Relaxed structures from a DFT study of a C dangling bond (backed by three Si) near the interface of SiO2 on the polar faces of 4H-SiC

They can include metastable forms and reference structures, such as a clean host or a free molecule. Learned potentials proposed many of the starting structures, and made any amorphous part.

A reaction's end (C91H8O63Si120), relaxed in r2SCAN:
282
Lattice="11.0972 0 0 -0.4268 11.089 0 -0.8096 0.6209 25.9901" pbc="T T T"
H 2.583 0.646 0.334
C 4.05 4.632 0.502
C 4.93 1.636 0.622
C 3.159 7.65 0.616
C 7.953 1.036 0.731
C 0.97 5.29 0.712
C 6.151 6.853 0.699
C 8.27 9.018 0.699
C 2.357 10.619 0.671
C 10.837 0.101 0.767
C 1.891 2.327 0.791
C 10.013 3.045 0.776
C 7.033 3.889 0.774
C 9.181 6.063 0.806
C 0.173 8.292 0.787
C 5.315 9.805 0.772
Si 3.569 2.877 1.219
Si 2.744 5.848 1.163
Si 6.589 2.178 1.338
Si 0.646 3.531 1.329
Si 5.728 5.117 1.293
Si 4.877 8.081 1.326
Si 1.868 8.827 1.322
Si 7.04 10.317 1.268
Si 8.742 4.31 1.385
Si -0.225 6.571 1.427
Si 7.848 7.311 1.35
Si 9.968 9.492 1.38
Si 4.086 11.052 1.353
Si 1.346 0.753 1.464
Si 9.615 1.373 1.494
C 2.747 5.843 3.117
C 6.591 2.15 3.229
C 3.631 2.901 3.171
C 0.613 3.61 3.248
C 5.726 5.109 3.194
C 7.871 7.315 3.232
C 4.873 8.07 3.209
C 1.9 8.821 3.206
C 7.031 10.309 3.188
C 4.032 11.037 3.227
C 1.455 0.642 3.303
C 9.599 1.386 3.329
C 8.734 4.354 3.259
C -0.225 6.572 3.281
C 9.992 9.514 3.26
Si 5.307 3.386 3.845
Si 2.336 4.118 3.812
Si 4.445 6.337 3.818
Si 1.494 7.071 3.836
Si 6.588 8.568 3.834
Si 6.171 0.431 3.858
Si 3.184 1.186 3.854
Si 0.202 1.907 3.929
Si 8.294 2.633 3.887
Si 10.448 4.838 3.883
Si 7.435 5.589 3.852
Si 9.575 7.798 3.887
Si 3.605 9.308 3.855
Si 0.605 10.013 3.897
Si 8.722 10.75 3.899
C 5.315 3.38 5.748
C 2.341 4.125 5.731
C 7.44 5.594 5.745
C 4.452 6.342 5.725
C 1.492 7.076 5.737
C 6.587 8.564 5.734
C 6.167 0.416 5.751
C 3.183 1.17 5.759
C 0.197 1.897 5.8
C 8.295 2.63 5.769
C 10.441 4.85 5.768
C 9.581 7.805 5.77
C 3.603 9.303 5.752
C 0.617 10.02 5.785
C 8.722 10.753 5.78
Si 1.48 0.666 6.404
Si 9.576 1.395 6.39
Si 6.585 2.138 6.38
Si 3.612 2.893 6.385
Si 0.639 3.631 6.383
Si 8.727 4.361 6.373
Si 5.729 5.11 6.363
Si 2.76 5.843 6.378
Si -0.218 6.577 6.369
Si 7.861 7.325 6.364
Si 4.881 8.065 6.369
Si 1.906 8.795 6.393
Si 10.005 9.527 6.405
Si 7.012 10.277 6.396
Si 4.034 11.025 6.39
C 5.725 5.114 8.247
C -0.212 6.584 8.248
C 7.861 7.334 8.241
C 1.478 0.671 8.295
C 9.575 1.393 8.263
C 6.581 2.127 8.264
C 3.612 2.887 8.287
C 0.643 3.63 8.262
C 8.73 4.359 8.252
C 2.758 5.844 8.28
C 4.885 8.066 8.266
C 1.907 8.797 8.283
C 10.009 9.536 8.288
C 7.013 10.281 8.289
C 4.034 11.021 8.288
Si 6.992 3.86 8.843
Si 9.162 6.116 8.832
Si 7.873 0.919 8.922
Si 4.882 1.654 8.943
Si 1.909 2.403 8.929
Si 10.038 3.109 8.857
Si 4.032 4.61 8.921
Si 1.052 5.348 8.915
Si 6.163 6.833 8.894
Si 3.188 7.567 8.921
Si 0.197 8.302 8.907
Si 8.294 9.047 8.91
Si 5.307 9.785 8.926
Si 2.331 10.524 8.921
Si -0.665 11.268 8.915
C 10.05 3.098 10.719
C 6.984 3.851 10.695
C 9.162 6.122 10.683
C 7.878 0.924 10.833
C 1.907 2.412 10.837
C 4.037 4.612 10.83
C 1.051 5.346 10.827
C 6.165 6.833 10.792
C 3.192 7.57 10.829
C 0.193 8.298 10.799
C 8.295 9.047 10.806
C 5.309 9.786 10.832
C 2.327 10.526 10.81
C -0.668 11.277 10.807
C 4.879 1.653 10.873
Si 8.732 4.357 11.114
Si 1.472 0.677 11.42
Si 5.77 5.095 11.399
Si -0.258 6.564 11.409
Si 7.881 7.302 11.4
Si 1.896 8.802 11.43
Si 10.013 9.545 11.408
Si 9.586 1.428 11.463
Si 6.605 2.166 11.46
Si 3.6 2.903 11.508
Si 0.603 3.624 11.466
Si 2.764 5.846 11.465
Si 4.901 8.063 11.473
Si 7.02 10.282 11.451
Si 4.021 11 11.487
C 8.738 4.342 12.839
C 1.477 0.68 13.277
C 5.814 5.083 13.281
C -0.286 6.537 13.312
C 7.9 7.274 13.299
C 1.878 8.799 13.306
C 10.016 9.561 13.279
C 7.021 10.282 13.34
C 9.584 1.456 13.443
C 6.619 2.179 13.395
C 0.565 3.629 13.422
C 2.783 5.862 13.372
C 4.919 8.057 13.417
C 4.02 10.983 13.41
C 3.583 2.923 13.473
Si 7.635 5.441 13.814
Si 8.355 2.882 13.897
Si 10.195 4.796 13.867
Si 4.554 6.301 13.936
Si 1.42 7.075 13.911
Si 9.595 7.818 13.864
Si 0.618 10.048 13.901
Si 8.729 10.781 13.944
Si 6.169 0.43 13.976
Si 3.164 1.149 13.974
Si 0.226 1.877 14.006
Si 5.347 3.415 13.975
Si 6.661 8.53 13.979
Si 3.557 9.219 14.045
Si 2.247 4.198 14.055
C 8.718 4.41 15.164
H 1.26 7.15 15.358
O 9.537 7.953 15.497
O 0.672 10.216 15.549
O 6.056 0.432 15.593
O 2.961 1.03 15.607
O 5.511 3.627 15.608
O 4.791 6.167 15.567
O 6.987 8.57 15.613
O 8.734 10.527 15.578
O 0.434 1.665 15.668
O 1.996 4.483 15.674
O 3.331 8.946 15.664
Si 8.486 9.016 16.147
Si 1.535 0.55 16.237
H 8.698 4.451 16.25
Si 5.188 4.917 16.534
H 10.404 1.759 17.093
Si 2.402 5.135 17.111
O 2.446 6.752 17.109
Si 3.085 8.248 17.124
Si 6.221 0.752 17.154
O 7.448 1.789 17.316
O 3.883 4.572 17.424
O 6.28 5.289 17.662
O 8.756 8.971 17.715
O 4.884 1.461 17.751
O 4.547 8.182 17.799
O 1.229 11.51 17.838
O 6.08 10.412 17.88
O 10.017 1.534 17.951
O 2.1 9.111 18.078
O 1.502 4.583 18.337
Si 8.608 2.158 18.383
O 8.725 3.78 18.517
Si 5.581 9.071 18.65
O 8.955 6.489 18.698
Si 8.395 7.993 18.947
Si 1.487 10.331 18.95
O 6.783 8.071 19.058
Si 4.563 2.222 19.15
O 3 2.606 19.289
Si 5.89 5.046 19.259
O 5.498 3.489 19.417
Si 8.709 5.083 19.483
Si 1.888 3.707 19.661
H 4.839 5.939 19.734
O 0.073 10.014 19.656
O 8.164 1.452 19.773
O 4.856 9.557 19.997
O 7.237 5.238 20.14
O 0.535 2.997 20.201
O 2.511 10.679 20.18
O 4.981 1.168 20.294
O 9.053 8.591 20.283
O 9.812 4.876 20.637
Si 4.065 10.774 20.681
Si -0.999 9.696 20.821
O 2.439 4.66 20.881
Si 8.681 1.173 21.272
Si -0.509 3.61 21.294
O 9.269 10.996 21.31
O 9.525 2.486 21.721
O 1.041 6.703 21.745
O -0.23 9.031 22.085
O 7.367 0.926 22.205
Si 1.653 5.258 22.176
O 4.521 10.688 22.235
O 0.414 4.228 22.495
Si 0.175 7.627 22.753
Si 5.641 11.535 23.066
O 9.94 6.792 23.187
O 2.538 5.547 23.499
O 5.276 1.61 23.826
O 8.834 4.45 24.092
O 1.113 7.887 24.057
O 4.06 3.695 24.197
O 2.395 10.047 24.247
O 2.688 1.511 24.253
O 9.752 2.013 24.298
O 5.091 5.958 24.322
O 3.929 8.129 24.268
O 6.669 8.241 24.278
O 8.715 10.364 24.346
O 6.166 10.651 24.302
O -0.004 11.214 24.304
Si 9.578 5.874 24.464
Si 3.665 5.172 24.608
Si 4.089 2.202 24.722
Si 2.433 8.509 24.748
Si 5.326 7.485 24.822
Si 7.314 9.663 24.836
Si 1.526 11.269 24.751
Si 9.637 11.626 24.884
Si 8.808 3.114 25.041
O 7.453 2.128 25.327
O -0.103 5.698 25.271
O 8.526 6.753 25.345
H 6.255 4.499 25.669
H -0.671 8.86 25.683
H 4.475 10.44 25.669

A reaction's end (C91H8O63Si120), relaxed in HSE06:
282
Lattice="11.0972 0 0 -0.4268 11.089 0 -0.8096 0.6209 25.9901" pbc="T T T"
H 10.81 3.364 0.019
C 4.056 4.633 0.519
C 3.158 7.627 0.643
C 4.94 1.633 0.652
C 10.004 3.058 0.73
C 0.951 5.282 0.747
C 6.148 6.867 0.717
C 8.269 9.041 0.715
C 10.868 0.107 0.763
C 7.955 1.062 0.764
C 1.895 2.374 0.803
C 7.029 3.898 0.796
C 9.181 6.09 0.802
C 0.184 8.287 0.817
C 5.302 9.82 0.792
C 2.315 10.568 0.766
Si 3.582 2.877 1.223
Si 2.753 5.85 1.174
Si 5.722 5.133 1.31
Si 4.868 8.09 1.344
Si 7.025 10.327 1.292
Si 1.486 0.715 1.378
Si 6.58 2.186 1.381
Si 8.725 4.361 1.388
Si 7.843 7.335 1.361
Si 1.894 8.833 1.356
Si 9.986 9.501 1.386
Si 4.028 11.051 1.366
Si 9.669 1.333 1.475
Si 0.783 3.556 1.497
Si -0.226 6.586 1.451
C 2.749 5.841 3.132
C 3.641 2.903 3.186
C 5.729 5.116 3.208
C 7.876 7.324 3.24
C 4.876 8.076 3.226
C 1.906 8.806 3.243
C 7.034 10.318 3.203
C 4.035 11.039 3.248
C 1.469 0.654 3.28
C 9.614 1.402 3.31
C 6.596 2.158 3.256
C 0.618 3.617 3.325
C 8.745 4.359 3.255
C -0.224 6.576 3.3
C 10.001 9.525 3.265
Si 2.366 4.123 3.849
Si 4.448 6.345 3.831
Si 6.59 8.575 3.843
Si 6.167 0.433 3.87
Si 3.184 1.185 3.863
Si 0.224 1.883 3.936
Si 8.303 2.635 3.887
Si 5.311 3.391 3.862
Si 10.444 4.854 3.911
Si 7.437 5.598 3.857
Si 1.5 7.074 3.858
Si 9.581 7.811 3.895
Si 3.606 9.313 3.872
Si 0.623 10.028 3.892
Si 8.73 10.757 3.896
C 7.446 5.597 5.747
C 4.455 6.345 5.733
C 6.592 8.568 5.74
C 6.171 0.419 5.76
C 3.187 1.174 5.769
C 0.202 1.895 5.805
C 8.304 2.634 5.768
C 5.32 3.384 5.76
C 2.35 4.127 5.751
C 10.441 4.854 5.783
C 1.496 7.073 5.752
C 9.586 7.811 5.775
C 3.609 9.306 5.766
C 0.623 10.026 5.785
C 8.727 10.761 5.776
Si 1.486 0.666 6.409
Si 9.582 1.398 6.391
Si 6.591 2.14 6.381
Si 3.62 2.892 6.396
Si 0.643 3.63 6.386
Si 8.729 4.363 6.378
Si 5.733 5.114 6.366
Si 2.766 5.847 6.391
Si -0.214 6.583 6.377
Si 7.867 7.33 6.364
Si 4.886 8.07 6.375
Si 1.91 8.798 6.395
Si 10.013 9.535 6.402
Si 7.018 10.281 6.397
Si 4.038 11.028 6.396
C 5.73 5.116 8.247
C 7.864 7.334 8.239
C 1.482 0.671 8.297
C 9.579 1.393 8.26
C 6.586 2.127 8.263
C 3.618 2.887 8.292
C 0.648 3.63 8.262
C 8.733 4.358 8.253
C 2.763 5.845 8.286
C -0.209 6.585 8.25
C 4.889 8.066 8.268
C 1.911 8.798 8.284
C 10.012 9.538 8.285
C 7.018 10.282 8.287
C 4.038 11.023 8.291
Si 6.994 3.859 8.838
Si 9.165 6.117 8.826
Si 7.878 0.919 8.919
Si 4.887 1.653 8.944
Si 1.913 2.402 8.928
Si 10.043 3.107 8.852
Si 4.037 4.61 8.921
Si 1.056 5.348 8.914
Si 6.167 6.834 8.891
Si 3.192 7.568 8.921
Si 0.201 8.304 8.904
Si 8.299 9.048 8.905
Si 5.312 9.786 8.924
Si 2.335 10.524 8.919
Si -0.661 11.268 8.911
C 10.055 3.094 10.71
C 6.985 3.848 10.687
C 9.165 6.121 10.672
C 7.881 0.923 10.827
C 1.911 2.41 10.832
C 4.041 4.61 10.826
C 1.055 5.343 10.821
C 6.168 6.831 10.786
C 3.196 7.568 10.824
C 0.196 8.296 10.791
C 8.297 9.046 10.797
C 5.312 9.785 10.826
C 2.33 10.525 10.805
C -0.666 11.275 10.8
C 4.883 1.651 10.87
Si 8.735 4.354 11.092
Si 1.475 0.676 11.409
Si 5.774 5.093 11.389
Si -0.255 6.561 11.397
Si 7.885 7.299 11.388
Si 1.899 8.8 11.419
Si 10.016 9.543 11.395
Si 7.023 10.28 11.441
Si 9.59 1.426 11.455
Si 6.608 2.164 11.452
Si 3.604 2.901 11.502
Si 0.606 3.622 11.458
Si 2.767 5.844 11.455
Si 4.904 8.061 11.466
Si 4.024 10.998 11.481
C 8.742 4.337 12.814
C 1.478 0.676 13.265
C 5.821 5.08 13.268
C -0.283 6.53 13.296
C 7.904 7.267 13.281
C 1.88 8.794 13.292
C 10.018 9.557 13.263
C 7.022 10.279 13.328
C 9.585 1.452 13.43
C 6.623 2.176 13.382
C 0.566 3.625 13.409
C 2.787 5.857 13.358
C 4.922 8.054 13.405
C 4.021 10.978 13.402
C 3.584 2.92 13.462
Si 10.196 4.791 13.843
Si 7.641 5.435 13.79
Si 9.598 7.812 13.843
Si 8.358 2.88 13.873
Si 4.558 6.296 13.921
Si 1.423 7.07 13.893
Si 0.62 10.044 13.882
Si 8.731 10.773 13.928
Si 6.171 0.428 13.964
Si 3.163 1.145 13.962
Si 0.227 1.871 13.992
Si 5.351 3.413 13.959
Si 2.248 4.195 14.041
Si 6.667 8.524 13.959
Si 3.557 9.213 14.033
C 8.722 4.406 15.13
H 1.263 7.14 15.34
O 4.796 6.158 15.549
O 9.543 7.941 15.473
O 0.671 10.21 15.526
O 6.059 0.439 15.58
O 2.953 1.023 15.591
O 5.514 3.626 15.589
O 6.996 8.558 15.588
O 3.325 8.934 15.649
O 8.738 10.509 15.558
O 0.431 1.653 15.652
O 1.992 4.48 15.657
Si 8.492 9 16.122
Si 1.53 0.538 16.217
H 8.704 4.447 16.215
Si 5.185 4.91 16.516
Si 6.217 0.743 17.143
H 10.398 1.762 17.074
Si 2.4 5.13 17.093
O 2.441 6.744 17.085
Si 3.074 8.24 17.108
O 7.447 1.769 17.317
O 3.879 4.566 17.401
O 4.886 1.454 17.747
O 6.267 5.269 17.653
O 8.755 8.941 17.689
O 4.53 8.181 17.79
O 1.221 11.483 17.818
O 10.017 1.544 17.934
O 6.065 10.4 17.859
O 2.077 9.088 18.06
O 1.51 4.586 18.328
Si 8.606 2.149 18.374
O 8.709 3.77 18.504
Si 5.574 9.063 18.634
O 8.943 6.472 18.701
Si 8.388 7.98 18.929
Si 1.477 10.31 18.935
O 6.778 8.066 19.036
Si 4.55 2.208 19.145
Si 5.872 5.029 19.247
O 2.99 2.6 19.275
O 5.479 3.476 19.416
Si 8.689 5.066 19.476
Si 1.886 3.704 19.649
H 4.823 5.926 19.721
O 0.071 10.006 19.661
O 8.179 1.444 19.767
O 4.861 9.548 19.983
O 7.216 5.222 20.128
O 0.528 2.999 20.177
O 2.511 10.648 20.156
O 4.955 1.154 20.29
O 9.048 8.582 20.26
O 9.782 4.844 20.636
Si 4.058 10.753 20.668
Si 10.092 9.674 20.817
O 2.431 4.644 20.88
Si 8.676 1.151 21.268
Si -0.515 3.588 21.276
O 9.249 10.964 21.309
O 9.539 2.452 21.72
O 1.053 6.68 21.771
O -0.245 8.993 22.077
O 7.351 0.931 22.193
Si 1.65 5.225 22.183
O 4.528 10.657 22.217
O 0.4 4.204 22.48
Si 0.193 7.615 22.769
Si 5.622 11.525 23.053
O 9.963 6.767 23.213
O 2.523 5.474 23.52
O 5.221 1.578 23.801
O 8.748 4.463 24.131
O 1.127 7.885 24.069
O 4.154 3.708 24.249
O 2.66 1.57 24.345
O 9.602 1.983 24.303
O 5.054 6.009 24.327
O 3.913 8.205 24.293
O 6.649 8.262 24.302
O 2.318 10.11 24.343
O 6.183 10.679 24.3
O -0.011 11.314 24.322
O 8.725 10.343 24.365
Si 9.544 5.882 24.481
Si 3.668 5.167 24.628
Si 4.089 2.206 24.751
Si 5.292 7.527 24.84
Si 2.413 8.567 24.784
Si 7.308 9.677 24.85
Si 1.486 11.356 24.914
Si 9.622 11.621 24.898
Si 8.625 3.069 24.973
O -0.178 5.614 25.341
O 7.299 2.165 25.358
O 8.523 6.785 25.358
H 6.224 4.51 25.692
H -0.644 8.865 25.713
H 4.463 10.451 25.689
